Relaxed surfaces of SrNb2Bi4TeO11 (Pmc21)

Miller indices refer to the conventional cell with roughly a = 19.0 Å, b = 5.6 Å, c = 5.6 Å. A slab's termination, or an adsorbate's site, needn't be the most stable one. Unless it was free, the lattice is the bulk crystal's, which may come from another functional.

A (100) slab (16 Bi, 8 Nb, 44 O, 4 Sr and 4 Te atoms), relaxed in r2SCAN:
76
Lattice="7.9284 0 0 0.0356 7.9283 0 0 0 34.3023" pbc="T T F"
Te 4.684 2.914 7.747
Te 4.744 6.871 7.728
Bi 3.271 0.882 9.426
Bi 3.246 4.902 9.41
Bi 6.819 0.944 9.729
Bi 6.913 4.897 9.743
O 7.043 2.912 10.741
O 4.989 4.919 10.823
O 6.986 6.905 10.782
O 0.863 0.918 10.863
O 4.934 0.994 10.852
O 2.904 2.991 10.929
O 0.795 4.925 10.979
O 2.946 6.82 11.026
Bi 0.928 2.818 12.013
Bi 0.898 6.89 12.023
Bi 4.542 2.769 12.284
Bi 4.702 6.534 12.301
O 7.205 0.965 13.183
O 3.063 1.463 13.225
O 3.55 4.876 13.234
O 6.73 5.269 13.218
O 3.333 7.067 14.923
Nb 6.995 1.061 14.967
Nb 6.979 5.024 14.998
O 1.136 5.253 15.003
Nb 3.027 1.005 15.101
O 5.111 1.309 15.091
O 7.253 3.111 15.116
Nb 3.013 4.987 15.128
O 1.133 0.994 15.392
O 2.984 3.123 15.421
O 5.137 4.972 15.512
O 6.995 7.085 15.454
O 3.325 0.971 17.064
Sr 4.99 3.002 17.14
O 2.986 5.328 17.06
Sr 5.019 6.968 17.143
O 6.932 1.364 17.242
Sr 1.037 3.004 17.159
O 7.307 4.935 17.238
Sr 1.043 6.966 17.163
O 1.155 1.008 18.791
O 3.013 3.121 18.848
O 5.115 4.958 18.91
O 6.966 7.087 18.881
Nb 6.96 1.023 19.174
Nb 7.009 4.969 19.202
O 1.165 5.273 19.211
O 3.307 7.076 19.186
Nb 2.997 1.06 19.305
O 5.082 1.289 19.299
Nb 3.048 5.025 19.336
O 7.279 3.103 19.38
O 7.496 0.911 21.068
O 2.748 1.305 21.084
O 3.259 4.929 21.119
O 7.045 5.427 21.078
Bi 0.72 2.57 22.001
Bi 0.596 6.733 22.018
Bi 4.844 2.925 22.279
Bi 4.91 6.783 22.29
O 4.742 0.961 23.324
O 6.892 2.856 23.276
O 4.845 4.882 23.439
O 6.886 6.955 23.373
O 1.007 0.954 23.479
O 3.004 2.941 23.521
O 0.987 4.959 23.451
O 3.096 6.876 23.561
Bi 2.931 0.933 24.56
Bi 2.873 4.908 24.574
Bi 7.193 0.938 24.892
Bi 7.253 4.846 24.876
Te 0.762 2.906 26.574
Te 0.737 6.878 26.555

A (100) slab (8 Bi, 4 Nb, 22 O, 2 Sr and 2 Te atoms), relaxed in r2SCAN with the first 20 atoms held:
38
Lattice="5.5936 0 0 0 5.6188 0 0 0 32.3204" pbc="T T F"
Nb 4.192 0.108 13.093
O 2.923 1.785 13.072
Nb 1.402 2.917 13.093
O 2.671 4.594 13.072
O 0.102 1.578 13.479
O 5.491 4.387 13.479
Sr 1.401 0.095 15.169
O 3.938 0.314 15.169
Sr 4.192 2.905 15.169
O 1.655 3.124 15.169
O 0.102 1.578 16.86
O 5.491 4.387 16.86
Nb 4.192 0.108 17.245
Nb 1.402 2.917 17.245
O 2.923 1.785 17.266
O 2.671 4.594 17.266
O 4.525 0.332 19.077
O 1.068 3.141 19.077
Bi 4.311 2.429 20.149
Bi 1.283 5.239 20.149
Bi 1.583 2.7 7.648
Bi 4.01 5.509 7.648
O 3.022 1.548 8.744
O 2.572 4.358 8.744
O 0.187 1.322 8.951
O 5.406 4.131 8.951
Bi 4.476 2.495 10.226
Bi 1.118 5.305 10.226
O 4.592 0.318 11.24
O 1.002 3.128 11.24
O 0.078 1.259 21.349
O 5.515 4.068 21.349
O 2.91 1.4 21.535
O 2.683 4.209 21.535
Bi 1.476 2.635 22.691
Bi 4.118 5.444 22.691
Te 2.184 0.244 25.06
Te 3.41 3.053 25.06

A (100) slab (8 Bi, 4 Nb, 22 O, 2 Sr and 2 Te atoms), relaxed in r2SCAN with the first 20 atoms held:
38
Lattice="5.5936 0 0 0 5.6188 0 0 0 32.3204" pbc="T T F"
Nb 4.192 0.108 13.093
O 2.923 1.785 13.072
Nb 1.402 2.917 13.093
O 2.671 4.594 13.072
O 0.102 1.578 13.479
O 5.491 4.387 13.479
Sr 1.401 0.095 15.169
O 3.938 0.314 15.169
Sr 4.192 2.905 15.169
O 1.655 3.124 15.169
O 0.102 1.578 16.86
O 5.491 4.387 16.86
Nb 4.192 0.108 17.245
Nb 1.402 2.917 17.245
O 2.923 1.785 17.266
O 2.671 4.594 17.266
O 4.525 0.332 19.077
O 1.068 3.141 19.077
Bi 4.311 2.429 20.149
Bi 1.283 5.239 20.149
Bi 1.57 2.682 7.692
Bi 4.023 5.492 7.692
O 2.993 1.503 8.8
O 2.601 4.313 8.8
O 0.161 1.298 8.936
O 5.433 4.108 8.936
Bi 4.459 2.474 10.241
Bi 1.134 5.283 10.241
O 4.588 0.319 11.233
O 1.006 3.129 11.233
O 0.086 1.256 21.34
O 5.508 4.066 21.34
O 2.927 1.42 21.559
O 2.667 4.229 21.559
Bi 1.475 2.637 22.699
Bi 4.118 5.447 22.699
Te 2.258 0.383 25.097
Te 3.336 3.192 25.097
